Relaxed point defects in Nb5Si3 (P63/mcm)

Each is one defect in a periodic cell, named by the atoms that it adds and removes. Nearby atoms may have rearranged, and its site needn't be the most stable one. Unless it was free, the lattice is the bulk crystal's, which may come from another functional.

One interstitial O atom (Nb30OSi18), relaxed in r2SCAN with the lattice free:
49
Lattice="7.5466 0 5.2585 -3.7733 6.5355 5.2585 -3.7733 -6.5355 5.2585" pbc="T T T"
Nb -0.919 -1.596 1.313
Nb 1.846 0 1.313
Nb -0.919 1.596 1.313
O 0.003 0 2.612
Nb 0.924 -1.596 3.911
Nb -1.84 0 3.911
Nb 0.924 1.596 3.911
Si -1.505 -2.612 4.001
Si 3.018 0 4.001
Si -1.505 2.611 4.001
Si -2.263 -3.924 6.481
Si 4.534 0 6.481
Si -2.263 3.924 6.481
Si 1.491 -2.578 6.58
Nb -0.933 -1.622 6.578
Si -2.974 0 6.58
Nb 1.875 0 6.578
Nb -0.933 1.621 6.578
Si 1.491 2.578 6.58
Nb -0.017 -4.369 7.871
Nb -3.77 -2.202 7.871
Nb 3.796 -2.167 7.871
Nb -3.77 2.201 7.871
Nb 3.796 2.167 7.871
Nb -0.017 4.368 7.871
Si 2.288 -3.958 9.162
Si -1.482 -2.572 9.189
Nb 0.946 -1.634 9.197
Si -4.567 0 9.162
Nb -1.884 0 9.197
Si 2.973 0 9.189
Nb 0.946 1.634 9.197
Si -1.482 2.572 9.189
Si 2.288 3.957 9.162
Nb 0.003 -4.333 10.5
Nb -3.75 -2.167 10.5
Nb 3.755 -2.167 10.5
Nb -3.75 2.166 10.5
Nb 3.755 2.166 10.5
Nb 0.003 4.333 10.5
Si 1.488 -2.572 11.811
Nb -0.941 -1.634 11.803
Si -2.967 0 11.811
Nb 1.89 0 11.803
Nb -0.941 1.634 11.803
Si 1.488 2.572 11.811
Nb 0.939 -1.622 14.422
Nb -1.869 0 14.422
Nb 0.939 1.621 14.422
